Relaxed structures: Pnma CaTiO3(010) on Fm-3m BaTe(100)

4 cells of CaTiO3(010) on 5 of BaTe(100), with [100] along [01-3]; the film is strained by +3.5% and +1.9% in the plane and −1.3% along its normal. The learned potential PET-MAD placed the film on the substrate, for up to three pairs of terminations. DFT then relaxed up to 6 Å on each side of the interface, with the rest of the substrate held and the rest of the film rigid, and the same atoms of each slab alone.

The interface (30 Ba, 40 Ca, 120 O, 30 Te and 40 Ti atoms), relaxed in r2SCAN+rVV10:
260
Lattice="4.9642 9.9285 0 -9.9285 4.9642 0 0 0 50.4" pbc="T T F"
Te -9.924 4.969 6.635
Te -4.959 4.969 6.635
Te 0.005 4.969 6.635
Te -4.959 9.933 6.635
Te 0.005 9.933 6.635
Ba -2.476 2.485 6.714
Ba -7.44 7.449 6.714
Ba -2.476 7.449 6.714
Ba 2.488 7.449 6.714
Ba -2.476 12.414 6.714
Te -2.478 2.489 10.136
Ba -9.922 4.97 10.115
Ba -4.958 4.97 10.115
Ba 0.006 4.97 10.115
Te -7.443 7.453 10.136
Te -2.478 7.453 10.136
Te 2.486 7.453 10.136
Ba -4.958 9.934 10.115
Ba 0.007 9.934 10.115
Te -2.478 12.417 10.136
Te 0 0 13.637
Ba -2.482 2.482 13.637
Te -4.964 4.964 13.637
Te 0 4.964 13.637
Ba -7.446 7.446 13.637
Ba -2.482 7.446 13.637
Ba 2.482 7.446 13.637
Te -4.964 9.928 13.637
Te 0 9.928 13.637
Ba -2.482 12.411 13.637
Ba 0 0 17.148
Te -2.482 2.482 17.148
Ba -4.964 4.964 17.148
Ba 0 4.964 17.148
Te -7.446 7.446 17.148
Te -2.482 7.446 17.148
Te 2.482 7.446 17.148
Ba -4.964 9.928 17.148
Ba 0 9.928 17.148
Te -2.482 12.411 17.148
Te -4.956 4.931 20.593
Te -9.911 4.995 20.646
Ba -2.442 7.443 20.597
Ba 2.465 7.459 20.564
Ba -2.466 2.467 20.665
Te 0.035 4.927 20.706
Ba -7.407 7.471 20.669
Te -4.955 9.935 20.688
Te -0.014 9.959 20.716
Ba -2.507 12.393 20.682
Te -2.36 7.174 23.935
Te 2.436 7.631 23.894
Ba -4.824 4.827 23.986
Ba -0.077 0.106 24.136
Te -7.161 7.415 24.205
Te -2.664 12.511 24.236
Te -2.473 2.427 24.297
Ba -5.024 10.085 24.313
Ba 0.247 5.051 24.388
Ba -0.18 9.732 24.438
O -6.838 10.638 26.433
O -4.713 3.862 26.587
O -0.752 11.149 26.603
O 0.093 1.128 26.717
O 1.014 3.841 26.668
Ti 2.088 7.756 26.746
O -1.767 8.699 26.694
O -5.739 13.338 26.731
O -3.807 6.447 26.803
Ti -2.01 6.67 26.847
O 0.445 6.992 26.892
Ti -7.138 8.938 26.922
O 1.542 9.466 26.92
Ti -4.216 2.165 26.956
Ti -0.617 2.727 27.037
O -1.41 4.923 27.019
O -4.288 9.707 27.021
Ti -2.584 10.319 27.101
Ti -5.541 5.578 27.229
Ti -4.03 13.81 27.157
O -7.239 4.807 27.336
O -2.334 2.257 27.533
O -6.238 7.298 27.5
O -3.372 12.207 27.586
Ca -5.491 11.289 28.35
Ca -0.233 8.926 28.494
Ca 3.225 10.057 28.459
Ca 0.553 5.385 28.599
O -1.998 6.96 28.747
O 2.452 7.601 28.701
Ca -4.217 7.996 28.728
O -0.092 2.9 28.815
O -7.146 9.389 28.765
O 0.433 12.056 28.805
Ca -2.857 4.23 28.866
O -4.99 5.201 28.878
Ca -8.103 6.518 28.863
O -2.236 10.174 28.878
O -4.478 14.395 28.86
Ca -1.648 12.958 28.988
O 1.614 9.883 30.229
O -4.748 9.976 30.216
O 0.175 7.487 30.338
O -0.909 4.94 30.358
O -7.294 5.036 30.419
O -5.81 7.421 30.396
O -2.375 2.615 30.481
O -3.307 12.363 30.473
Ti 2.005 7.742 30.629
Ti -0.569 2.827 30.711
Ti -1.722 6.599 30.679
Ti -6.728 9.015 30.668
Ti -2.969 10.287 30.693
Ti 0.782 11.486 30.66
Ti -4.232 13.94 30.725
Ti -5.485 5.344 30.758
O -0.013 1.081 30.988
O 1.53 3.363 31.005
O -5.025 3.57 31.034
O -3.434 5.883 30.97
O 2.488 6.009 31.032
O 3.975 8.365 31.007
O -2.511 8.502 31.044
O -0.932 10.881 31.049
O -0.775 3.252 32.548
Ca -3.046 4.025 32.547
Ca 0.74 5.234 32.547
O -5.739 5.734 32.548
Ca -8.01 6.507 32.547
O -1.243 6.586 32.547
Ca -4.225 7.716 32.547
O 1.707 8.216 32.548
Ca -0.564 8.989 32.547
O -6.207 9.068 32.547
Ca 3.222 10.198 32.547
O -3.257 10.698 32.548
Ca -5.528 11.471 32.547
O 1.24 11.55 32.547
Ca -1.742 12.68 32.547
O -3.725 14.032 32.547
O -0.08 1.012 34.123
O 1.51 3.319 34.125
O -5.045 3.494 34.123
O -3.454 5.801 34.125
O 2.402 5.977 34.123
O 3.992 8.284 34.125
O -2.562 8.459 34.123
O -0.972 10.766 34.125
Ti -0.437 2.963 34.427
Ti -5.402 5.446 34.427
Ti -1.677 6.688 34.427
Ti 2.045 7.928 34.427
Ti -6.641 9.17 34.427
Ti -2.92 10.41 34.427
Ti 0.805 11.652 34.427
Ti -4.159 14.134 34.427
O -2.386 2.61 34.729
O -0.797 4.915 34.732
O -7.351 5.092 34.729
O -5.761 7.397 34.732
O 0.096 7.574 34.729
O 1.685 9.88 34.732
O -4.868 10.056 34.729
O -3.279 12.362 34.732
O -0.101 2.676 36.307
Ca -2.792 4.384 36.306
O -5.066 5.158 36.307
Ca 0.868 5.654 36.306
O -2.114 6.789 36.307
Ca -7.756 6.866 36.306
O 2.381 7.64 36.307
Ca -4.096 8.137 36.306
O -7.078 9.271 36.307
Ca -0.31 9.348 36.306
O -2.584 10.122 36.307
Ca 3.35 10.619 36.306
Ca -5.274 11.831 36.306
O 0.368 11.753 36.307
Ca -1.614 13.101 36.306
O -4.596 14.236 36.307
O -2.386 2.608 37.883
O -0.795 4.915 37.883
O -7.35 5.091 37.883
O -5.76 7.397 37.883
O 0.097 7.573 37.883
O 1.687 9.879 37.883
O -4.868 10.055 37.883
O -3.278 12.361 37.883
Ti -0.438 2.963 38.187
Ti -5.402 5.445 38.187
Ti -1.678 6.687 38.186
Ti 2.044 7.927 38.187
Ti -6.643 9.169 38.186
Ti -2.92 10.409 38.187
Ti 0.804 11.651 38.186
Ti -4.16 14.133 38.186
O -0.08 1.012 38.492
O 1.512 3.318 38.489
O -5.044 3.495 38.492
O -3.453 5.801 38.489
O 2.402 5.977 38.492
O 3.994 8.283 38.489
O -2.562 8.459 38.492
O -0.97 10.765 38.489
O -0.786 3.245 40.044
Ca -3.021 4.039 39.992
Ca 0.735 5.26 39.994
O -5.751 5.727 40.044
Ca -7.985 6.521 39.992
O -1.245 6.576 40.044
Ca -4.23 7.742 39.994
O 1.696 8.209 40.044
Ca -0.539 9.003 39.992
O -6.21 9.058 40.044
Ca 3.217 10.225 39.994
O -3.269 10.691 40.044
Ca -5.503 11.485 39.992
O 1.237 11.54 40.044
Ca -1.748 12.707 39.994
O -3.728 14.022 40.044
O -0.104 0.966 41.635
O 1.486 3.273 41.634
O -5.069 3.448 41.635
O -3.478 5.755 41.634
O 2.378 5.93 41.635
O 3.968 8.237 41.634
O -2.587 8.412 41.635
O -0.996 10.719 41.634
Ti -0.379 3.069 41.983
Ti -5.343 5.551 41.983
Ti -1.62 6.796 41.983
Ti 2.104 8.034 41.983
Ti -6.584 9.278 41.983
Ti -2.861 10.516 41.983
Ti 0.862 11.761 41.983
Ti -4.102 14.243 41.983
O -2.411 2.639 42.244
O -0.757 4.913 42.245
O -7.375 5.121 42.244
O -5.721 7.395 42.245
O 0.071 7.603 42.244
O 1.725 9.877 42.245
O -4.893 10.085 42.244
O -3.239 12.359 42.245
Ca -2.889 4.54 43.531
Ca 1.058 5.663 43.531
Ca -7.853 7.022 43.531
Ca -3.906 8.145 43.531
Ca -0.406 9.504 43.531
Ca 3.54 10.627 43.531
Ca -5.371 11.986 43.531
Ca -1.424 13.109 43.531
O -0.144 2.628 43.779
O -5.109 5.111 43.779
O -2.125 6.719 43.779
O 2.338 7.593 43.779
O -7.089 9.202 43.779
O -2.627 10.075 43.779
O 0.358 11.684 43.779
O -4.607 14.166 43.779

The strained slab of Pnma CaTiO3(010) alone (40 Ca, 120 O and 40 Ti atoms), relaxed in r2SCAN+rVV10:
200
Lattice="4.9642 9.9285 0 -9.9285 4.9642 0 0 0 30.24" pbc="T T F"
O 0.359 1.19 6.588
O -4.605 3.672 6.587
O 1.401 3.772 6.589
O 2.842 6.154 6.587
O -3.563 6.255 6.59
O -2.122 8.636 6.587
O 3.884 8.736 6.59
O -1.08 11.219 6.59
Ti -0.388 2.813 6.903
Ti -5.352 5.295 6.903
Ti -1.815 6.63 6.903
Ti 2.095 7.777 6.903
Ti -6.779 9.111 6.904
Ti -2.87 10.259 6.903
Ti 0.668 11.594 6.904
Ti -4.296 14.076 6.904
O -2.182 2.295 7.054
O -7.147 4.777 7.054
O -1.154 4.884 7.055
O 0.301 7.259 7.054
O -6.119 7.366 7.055
O -4.664 9.74 7.054
O 1.329 9.848 7.055
O -3.636 12.33 7.055
Ca -2.919 4.058 8.474
Ca 0.699 5.352 8.473
Ca -7.884 6.54 8.474
Ca -4.265 7.833 8.473
Ca -0.437 9.022 8.473
Ca 3.182 10.316 8.473
Ca -5.401 11.504 8.474
Ca -1.782 12.798 8.473
O -0.002 2.824 8.681
O -4.967 5.305 8.681
O -2.037 6.948 8.681
O 2.48 7.787 8.681
O -7.001 9.429 8.681
O -2.484 10.269 8.681
O 0.446 11.912 8.681
O -4.519 14.393 8.681
O -2.331 2.591 10.246
O -0.828 4.942 10.244
O -7.295 5.072 10.246
O -5.793 7.424 10.244
O 0.152 7.555 10.246
O 1.654 9.906 10.243
O -4.812 10.036 10.246
O -3.311 12.388 10.244
Ti -0.528 2.823 10.579
Ti -5.492 5.305 10.579
Ti -1.722 6.523 10.578
Ti 1.955 7.787 10.579
Ti -6.687 9.005 10.578
Ti -3.01 10.269 10.579
Ti 0.76 11.487 10.578
Ti -4.205 13.969 10.578
O -0.038 1.068 10.89
O 1.542 3.38 10.889
O -5.002 3.55 10.891
O -3.422 5.862 10.889
O 2.445 6.032 10.891
O 4.025 8.344 10.889
O -2.52 8.514 10.891
O -0.939 10.827 10.889
O -0.769 3.251 12.421
Ca -3.04 4.024 12.42
Ca 0.746 5.233 12.421
O -5.733 5.733 12.421
Ca -8.004 6.506 12.42
O -1.236 6.585 12.421
Ca -4.218 7.715 12.421
O 1.713 8.215 12.421
Ca -0.558 8.989 12.42
O -6.201 9.067 12.421
Ca 3.228 10.197 12.421
O -3.251 10.697 12.421
Ca -5.522 11.471 12.42
O 1.246 11.549 12.421
Ca -1.736 12.68 12.421
O -3.719 14.031 12.421
O -0.074 1.012 13.996
O 1.516 3.319 13.998
O -5.039 3.494 13.996
O -3.448 5.801 13.998
O 2.408 5.976 13.996
O 3.998 8.283 13.998
O -2.556 8.458 13.996
O -0.966 10.765 13.998
Ti -0.431 2.963 14.3
Ti -5.396 5.445 14.3
Ti -1.671 6.687 14.3
Ti 2.051 7.927 14.3
Ti -6.635 9.169 14.3
Ti -2.913 10.409 14.3
Ti 0.811 11.651 14.3
Ti -4.153 14.133 14.3
O -2.38 2.609 14.602
O -0.79 4.915 14.605
O -7.344 5.091 14.602
O -5.755 7.397 14.605
O 0.102 7.573 14.602
O 1.692 9.879 14.605
O -4.862 10.055 14.602
O -3.273 12.361 14.605
O -0.095 2.675 16.18
Ca -2.786 4.384 16.179
O -5.059 5.157 16.18
Ca 0.874 5.654 16.179
O -2.108 6.789 16.18
Ca -7.75 6.866 16.179
O 2.387 7.639 16.18
Ca -4.09 8.136 16.179
O -7.072 9.271 16.18
Ca -0.304 9.348 16.179
O -2.577 10.121 16.18
Ca 3.356 10.618 16.179
Ca -5.268 11.83 16.179
O 0.374 11.753 16.18
Ca -1.608 13.1 16.179
O -4.59 14.235 16.18
O -2.38 2.608 17.757
O -0.789 4.914 17.756
O -7.344 5.09 17.757
O -5.754 7.396 17.756
O 0.103 7.572 17.757
O 1.693 9.879 17.756
O -4.862 10.054 17.757
O -3.272 12.361 17.756
Ti -0.432 2.962 18.06
Ti -5.396 5.445 18.06
Ti -1.672 6.686 18.06
Ti 2.05 7.927 18.06
Ti -6.636 9.169 18.06
Ti -2.914 10.409 18.06
Ti 0.81 11.651 18.06
Ti -4.154 14.133 18.06
O -0.074 1.012 18.365
O 1.518 3.318 18.362
O -5.038 3.494 18.365
O -3.447 5.8 18.362
O 2.409 5.976 18.365
O 4 8.282 18.362
O -2.556 8.458 18.365
O -0.964 10.764 18.362
O -0.78 3.244 19.917
Ca -3.015 4.038 19.866
Ca 0.741 5.26 19.867
O -5.745 5.726 19.917
Ca -7.979 6.52 19.866
O -1.239 6.575 19.918
Ca -4.224 7.742 19.867
O 1.702 8.208 19.917
Ca -0.533 9.002 19.866
O -6.204 9.057 19.918
Ca 3.223 10.224 19.867
O -3.262 10.691 19.917
Ca -5.497 11.485 19.866
O 1.243 11.539 19.918
Ca -1.741 12.706 19.867
O -3.721 14.021 19.918
O -0.098 0.965 21.508
O 1.492 3.272 21.507
O -5.063 3.447 21.508
O -3.472 5.754 21.507
O 2.384 5.929 21.508
O 3.974 8.236 21.507
O -2.581 8.411 21.508
O -0.99 10.719 21.507
Ti -0.372 3.069 21.856
Ti -5.337 5.551 21.856
Ti -1.614 6.796 21.856
Ti 2.11 8.033 21.856
Ti -6.578 9.278 21.856
Ti -2.855 10.515 21.856
Ti 0.868 11.76 21.856
Ti -4.096 14.242 21.856
O -2.405 2.639 22.117
O -0.751 4.912 22.118
O -7.369 5.121 22.117
O -5.715 7.394 22.118
O 0.077 7.603 22.117
O 1.732 9.877 22.118
O -4.887 10.085 22.117
O -3.233 12.359 22.118
Ca -2.882 4.539 23.404
Ca 1.064 5.662 23.404
Ca -7.847 7.021 23.404
Ca -3.9 8.144 23.404
Ca -0.4 9.503 23.404
Ca 3.546 10.626 23.404
Ca -5.365 11.985 23.404
Ca -1.418 13.109 23.404
O -0.138 2.628 23.653
O -5.103 5.11 23.653
O -2.118 6.719 23.652
O 2.344 7.592 23.653
O -7.083 9.201 23.652
O -2.62 10.074 23.653
O 0.364 11.683 23.652
O -4.601 14.165 23.652

The interface (30 Ba, 40 Ca, 120 O, 30 Te and 40 Ti atoms), relaxed in r2SCAN+rVV10:
260
Lattice="4.9642 9.9285 0 -9.9285 4.9642 0 0 0 51.2" pbc="T T F"
Te -9.924 4.969 6.881
Te -4.959 4.969 6.881
Te 0.005 4.969 6.881
Te -4.959 9.933 6.881
Te 0.005 9.933 6.881
Ba -2.476 2.485 6.96
Ba -7.44 7.449 6.96
Ba -2.476 7.449 6.96
Ba 2.488 7.449 6.96
Ba -2.476 12.414 6.96
Te -2.478 2.489 10.382
Ba -9.922 4.97 10.361
Ba -4.958 4.97 10.361
Ba 0.006 4.97 10.361
Te -7.443 7.453 10.382
Te -2.478 7.453 10.382
Te 2.486 7.453 10.382
Ba -4.958 9.934 10.361
Ba 0.007 9.934 10.361
Te -2.478 12.417 10.382
Te 0 0 13.884
Ba -2.482 2.482 13.884
Te -4.964 4.964 13.884
Te 0 4.964 13.884
Ba -7.446 7.446 13.884
Ba -2.482 7.446 13.884
Ba 2.482 7.446 13.884
Te -4.964 9.928 13.884
Te 0 9.928 13.884
Ba -2.482 12.411 13.884
Ba 0 0 17.394
Te -2.482 2.482 17.394
Ba -4.964 4.964 17.394
Ba 0 4.964 17.394
Te -7.446 7.446 17.394
Te -2.482 7.446 17.394
Te 2.482 7.446 17.394
Ba -4.964 9.928 17.394
Ba 0 9.928 17.394
Te -2.482 12.411 17.394
Ba -2.511 7.483 20.843
Ba -2.456 2.489 20.918
Te -4.942 4.939 20.895
Te -0.007 4.994 20.905
Ba -7.419 7.455 20.86
Ba 2.453 7.456 20.928
Te 0.006 9.949 20.933
Te -4.994 9.967 20.945
Ba -2.46 12.383 20.929
Te -4.942 14.865 20.876
Te -7.397 7.317 24.239
Te -2.599 7.581 24.226
Ba -9.764 4.885 24.254
Te -2.255 2.494 24.407
Ba -4.744 4.941 24.448
Ba -0.101 5.183 24.408
Te 2.34 7.545 24.476
Ba -0.1 10.018 24.501
Te -2.444 12.367 24.51
Ba -5.199 9.805 24.577
O -4.071 4.734 27.095
O -0.777 6.12 27.141
O -5.831 8.988 27.152
O -1.222 9.722 27.186
O 0.954 2.289 27.315
O 1.514 11.215 27.301
O -3.557 13.997 27.32
Ca -5.254 2.729 27.443
Ca -6.727 6.744 27.37
Ca -2.596 7.709 27.37
O -6.224 12.153 27.361
Ca -1.859 4.006 27.45
Ca 2.258 5.374 27.519
Ca -4.013 11.73 27.479
Ca -0.38 0.463 27.638
Ca 0.937 9.007 27.61
O -4.499 7.056 28.67
O -3.619 9.711 28.696
O -6.223 4.85 28.771
O 1.321 7.145 28.811
O -2.021 11.99 28.752
O -1.272 2.295 28.858
O 0.515 4.559 28.887
O 2.924 9.475 28.877
Ti -4.232 5.225 28.995
Ti -0.395 6.33 29.006
Ti -5.325 8.934 29.012
Ti -1.632 10.129 29.002
Ti 0.851 2.728 29.095
Ti -7.918 4.049 29.076
Ti 3.405 7.629 29.106
Ti 1.983 11.388 29.092
O -3.918 3.096 29.334
O -2.321 5.384 29.276
O -7.199 7.887 29.342
O -1.322 8.005 29.282
O -8.863 5.619 29.509
O 0.211 10.342 29.471
O -6.288 10.513 29.453
O -4.696 12.852 29.495
O -4.532 5.386 30.925
O -4.959 8.677 30.942
O 0.415 2.9 31.006
O -7.453 3.747 30.984
Ca -1.828 3.678 31.009
Ca 1.931 4.921 31.043
Ca -6.778 6.168 31.034
O -0.1 6.195 30.964
Ca -2.979 7.36 30.988
O 2.888 7.806 31.01
Ca 0.65 8.603 31.048
O -2.058 10.282 30.952
O 2.416 11.184 30.997
Ca -0.56 12.315 31.029
Ca 4.386 9.862 31.088
Ca -4.278 11.097 31.064
O -3.839 3.124 32.536
O -2.249 5.431 32.538
O -8.803 5.606 32.536
O -7.213 7.913 32.538
O -1.357 8.088 32.536
O 0.234 10.396 32.538
O -6.321 10.571 32.536
O -4.731 12.878 32.538
Ti 0.768 2.593 32.841
Ti -4.196 5.075 32.841
Ti -0.472 6.318 32.841
Ti 3.25 7.558 32.841
Ti -5.436 8.8 32.841
Ti -1.714 10.04 32.841
Ti 2.01 11.282 32.841
Ti -2.954 13.764 32.841
O -1.181 2.239 33.142
O 0.409 4.545 33.145
O -6.145 4.722 33.142
O -4.555 7.027 33.145
O 1.301 7.204 33.142
O 2.891 9.509 33.145
O -3.663 9.686 33.142
O -2.073 11.992 33.145
Ca -0.409 0.32 34.719
O 1.104 2.306 34.72
Ca -5.373 2.802 34.719
Ca -1.587 4.014 34.72
O -3.86 4.788 34.72
Ca 2.073 5.284 34.719
O -0.908 6.419 34.721
Ca -6.551 6.496 34.72
O 3.586 7.27 34.72
Ca -2.891 7.766 34.719
O -5.873 8.901 34.721
Ca 0.895 8.978 34.72
O -1.378 9.752 34.72
O 1.574 11.383 34.721
Ca -4.069 11.46 34.72
O -3.391 13.865 34.721
O -1.18 2.238 36.297
O 0.41 4.545 36.296
O -6.144 4.72 36.297
O -4.554 7.027 36.296
O 1.302 7.202 36.297
O 2.892 9.509 36.296
O -3.662 9.685 36.297
O -2.072 11.991 36.296
Ti 0.767 2.593 36.6
Ti -4.197 5.075 36.6
Ti -0.473 6.317 36.6
Ti 3.249 7.557 36.6
Ti -5.437 8.799 36.6
Ti -1.715 10.039 36.6
Ti 2.009 11.281 36.6
Ti -2.955 13.763 36.6
O -3.839 3.124 36.905
O -2.247 5.43 36.903
O -8.803 5.607 36.905
O -7.211 7.912 36.903
O -1.356 8.089 36.905
O 0.235 10.395 36.903
O -6.321 10.571 36.905
O -4.729 12.877 36.903
O 0.431 2.882 38.48
Ca -1.84 3.655 38.479
Ca 1.945 4.864 38.48
O -4.534 5.364 38.48
Ca -6.805 6.137 38.479
O -0.037 6.215 38.48
Ca -3.019 7.346 38.48
O 2.913 7.846 38.48
Ca 0.642 8.619 38.479
O -5.001 8.697 38.48
Ca 4.427 9.828 38.48
O -2.052 10.328 38.48
Ca -4.323 11.101 38.479
O 2.445 11.18 38.48
Ca -0.537 12.31 38.48
O -2.519 13.662 38.48
O -3.839 3.171 40.011
O -2.208 5.458 40.017
O -8.804 5.653 40.011
O -7.172 7.94 40.017
O -1.357 8.135 40.011
O 0.274 10.422 40.017
O -6.322 10.617 40.011
O -4.69 12.905 40.017
Ti 0.678 2.471 40.32
Ti -4.286 4.953 40.32
Ti -0.513 6.171 40.319
Ti 3.16 7.435 40.32
Ti -5.477 8.653 40.319
Ti -1.804 9.917 40.32
Ti 1.969 11.135 40.319
Ti -2.995 13.617 40.319
O -1.145 2.262 40.661
O 0.41 4.586 40.666
O -6.109 4.745 40.661
O -4.554 7.068 40.666
O 1.338 7.227 40.661
O 2.892 9.55 40.666
O -3.627 9.709 40.661
O -2.072 12.032 40.666
O 1.138 2.313 42.215
O -3.826 4.796 42.215
O -0.908 6.459 42.216
O 3.62 7.278 42.215
O -5.872 8.941 42.216
O -1.344 9.76 42.215
O 1.574 11.423 42.216
O -3.39 13.905 42.216
Ca -0.48 0.267 42.395
Ca -5.445 2.75 42.395
Ca -1.582 3.92 42.39
Ca 2.002 5.232 42.395
Ca -6.546 6.402 42.39
Ca -2.962 7.714 42.395
Ca 0.9 8.884 42.39
Ca -4.064 11.366 42.39
O -1.204 2.026 43.84
O 0.261 4.395 43.835
O -6.168 4.509 43.84
O -4.703 6.877 43.835
O 1.279 6.991 43.84
O 2.744 9.359 43.835
O -3.686 9.473 43.84
O -2.221 11.841 43.835
Ti -3 1.511 43.995
Ti 0.921 2.65 43.993
Ti -7.965 3.993 43.995
Ti -4.043 5.132 43.993
Ti -0.518 6.475 43.995
Ti 3.403 7.614 43.993
Ti -5.482 8.957 43.995
Ti -1.561 10.097 43.993
O -3.751 3.123 44.322
O -2.298 5.499 44.311
O -8.715 5.605 44.322
O -7.262 7.981 44.311
O -1.269 8.087 44.322
O 0.184 10.463 44.311
O -6.233 10.569 44.322
O -4.78 12.945 44.311

The strained slab of Pnma CaTiO3(010) alone (40 Ca, 120 O and 40 Ti atoms), relaxed in r2SCAN+rVV10:
200
Lattice="4.9642 9.9285 0 -9.9285 4.9642 0 0 0 30.24" pbc="T T F"
O 1.074 2.264 6.583
O -3.89 4.745 6.582
O -0.925 6.365 6.582
O 3.556 7.227 6.582
O -5.888 8.848 6.582
O -1.407 9.71 6.582
O 1.559 11.33 6.582
O -3.407 13.812 6.583
Ca -0.214 0.348 6.828
Ca -5.177 2.829 6.828
Ca -1.684 4.186 6.828
Ca 2.269 5.312 6.828
Ca -6.648 6.669 6.828
Ca -2.696 7.794 6.827
Ca 0.799 9.151 6.828
Ca -4.166 11.633 6.828
O -1.203 2.296 8.113
O 0.468 4.563 8.112
O -6.168 4.778 8.113
O -4.497 7.045 8.112
O 1.279 7.26 8.112
O 2.95 9.527 8.112
O -3.685 9.742 8.112
O -2.015 12.009 8.111
Ti -2.897 1.477 8.38
Ti 0.829 2.717 8.38
Ti -7.861 3.959 8.38
Ti -4.136 5.199 8.379
Ti -0.415 6.441 8.379
Ti 3.311 7.681 8.38
Ti -5.379 8.923 8.38
Ti -1.654 10.163 8.379
O -3.866 3.085 8.735
O -2.267 5.388 8.735
O -8.831 5.567 8.735
O -7.231 7.871 8.735
O -1.385 8.05 8.735
O 0.215 10.353 8.735
O -6.349 10.532 8.735
O -4.749 12.835 8.735
O 0.421 2.888 10.312
O -4.543 5.37 10.312
O -0.034 6.215 10.312
O 2.903 7.852 10.312
O -4.998 8.697 10.311
O -2.061 10.334 10.312
O 2.448 11.18 10.312
O -2.516 13.662 10.312
Ca -1.819 3.676 10.375
Ca 1.941 4.896 10.375
Ca -6.783 6.158 10.375
Ca -3.022 7.377 10.374
Ca 0.663 8.639 10.375
Ca 4.424 9.859 10.375
Ca -4.301 11.122 10.375
Ca -0.541 12.342 10.375
O -3.835 3.135 11.872
O -2.245 5.443 11.874
O -8.8 5.618 11.872
O -7.209 7.925 11.874
O -1.353 8.1 11.872
O 0.237 10.407 11.874
O -6.317 10.582 11.872
O -4.727 12.889 11.874
Ti 0.772 2.604 12.176
Ti -4.192 5.087 12.176
Ti -0.468 6.329 12.176
Ti 3.254 7.569 12.176
Ti -5.432 8.811 12.176
Ti -1.71 10.051 12.176
Ti 2.014 11.293 12.176
Ti -2.95 13.775 12.176
O -1.177 2.251 12.478
O 0.413 4.556 12.481
O -6.141 4.733 12.478
O -4.552 7.038 12.481
O 1.305 7.215 12.478
O 2.895 9.521 12.481
O -3.659 9.697 12.478
O -2.069 12.003 12.481
Ca -0.405 0.331 14.055
O 1.108 2.317 14.056
Ca -5.369 2.813 14.055
Ca -1.583 4.025 14.055
O -3.856 4.799 14.056
Ca 2.077 5.295 14.055
O -0.905 6.43 14.056
Ca -6.547 6.508 14.055
O 3.59 7.281 14.056
Ca -2.887 7.778 14.055
O -5.869 8.912 14.056
Ca 0.899 8.99 14.055
O -1.374 9.763 14.056
O 1.577 11.394 14.056
Ca -4.065 11.472 14.055
O -3.387 13.877 14.056
O -1.176 2.249 15.633
O 0.414 4.556 15.632
O -6.141 4.732 15.633
O -4.551 7.038 15.632
O 1.306 7.214 15.633
O 2.896 9.52 15.632
O -3.658 9.696 15.633
O -2.068 12.002 15.632
Ti 0.771 2.604 15.936
Ti -4.193 5.086 15.936
Ti -0.469 6.328 15.935
Ti 3.253 7.568 15.936
Ti -5.433 8.81 15.935
Ti -1.711 10.051 15.936
Ti 2.013 11.293 15.935
Ti -2.951 13.775 15.935
O -3.835 3.136 16.241
O -2.243 5.441 16.238
O -8.799 5.618 16.241
O -7.208 7.924 16.238
O -1.353 8.1 16.241
O 0.239 10.406 16.238
O -6.317 10.582 16.241
O -4.726 12.888 16.238
O -2.515 1.262 17.815
O 0.434 2.893 17.815
O -7.48 3.744 17.815
Ca -1.837 3.666 17.815
Ca 1.949 4.875 17.815
O -4.53 5.375 17.815
Ca -6.801 6.148 17.815
O -0.033 6.227 17.815
Ca -3.015 7.357 17.815
O 2.917 7.857 17.815
Ca 0.645 8.63 17.815
O -4.997 8.709 17.815
Ca 4.431 9.839 17.815
O -2.048 10.339 17.815
Ca -4.319 11.113 17.815
Ca -0.533 12.321 17.815
O -3.836 3.182 19.347
O -8.8 5.664 19.347
O -1.353 8.146 19.347
O -6.318 10.628 19.347
O -2.204 5.47 19.353
O -7.168 7.952 19.353
O 0.278 10.434 19.353
O -4.686 12.916 19.353
Ti 0.682 2.482 19.655
Ti -4.282 4.964 19.655
Ti -0.509 6.182 19.655
Ti 3.164 7.446 19.655
Ti -5.474 8.664 19.655
Ti -1.8 9.928 19.655
Ti 1.973 11.146 19.655
Ti -2.992 13.628 19.655
O -1.141 2.274 19.997
O 0.414 4.597 20.002
O -6.105 4.756 19.997
O -4.55 7.079 20.002
O 1.341 7.238 19.997
O 2.896 9.561 20.002
O -3.623 9.72 19.997
O -2.068 12.044 20.002
O 1.142 2.325 21.551
O -3.822 4.807 21.551
O -0.904 6.47 21.551
O 3.624 7.289 21.551
O -5.869 8.952 21.551
O -1.34 9.771 21.551
O 1.578 11.434 21.551
O -3.386 13.916 21.551
Ca -0.477 0.279 21.73
Ca -5.441 2.761 21.73
Ca -1.578 3.931 21.725
Ca 2.005 5.243 21.73
Ca -6.542 6.413 21.725
Ca -2.959 7.725 21.73
Ca 0.904 8.895 21.725
Ca -4.06 11.377 21.725
O -1.2 2.038 23.175
O 0.265 4.406 23.171
O -6.164 4.52 23.175
O -4.699 6.888 23.171
O 1.282 7.002 23.175
O 2.747 9.37 23.171
O -3.682 9.484 23.175
O -2.217 11.853 23.171
Ti -2.996 1.522 23.331
Ti 0.925 2.661 23.329
Ti -7.961 4.004 23.331
Ti -4.039 5.144 23.329
Ti -0.514 6.486 23.331
Ti 3.407 7.626 23.329
Ti -5.479 8.968 23.331
Ti -1.557 10.108 23.329
O -2.294 5.51 23.647
O -7.258 7.992 23.647
O 0.188 10.474 23.647
O -4.776 12.957 23.647
O -3.747 3.134 23.657
O -8.711 5.616 23.657
O -1.265 8.098 23.657
O -6.229 10.581 23.657
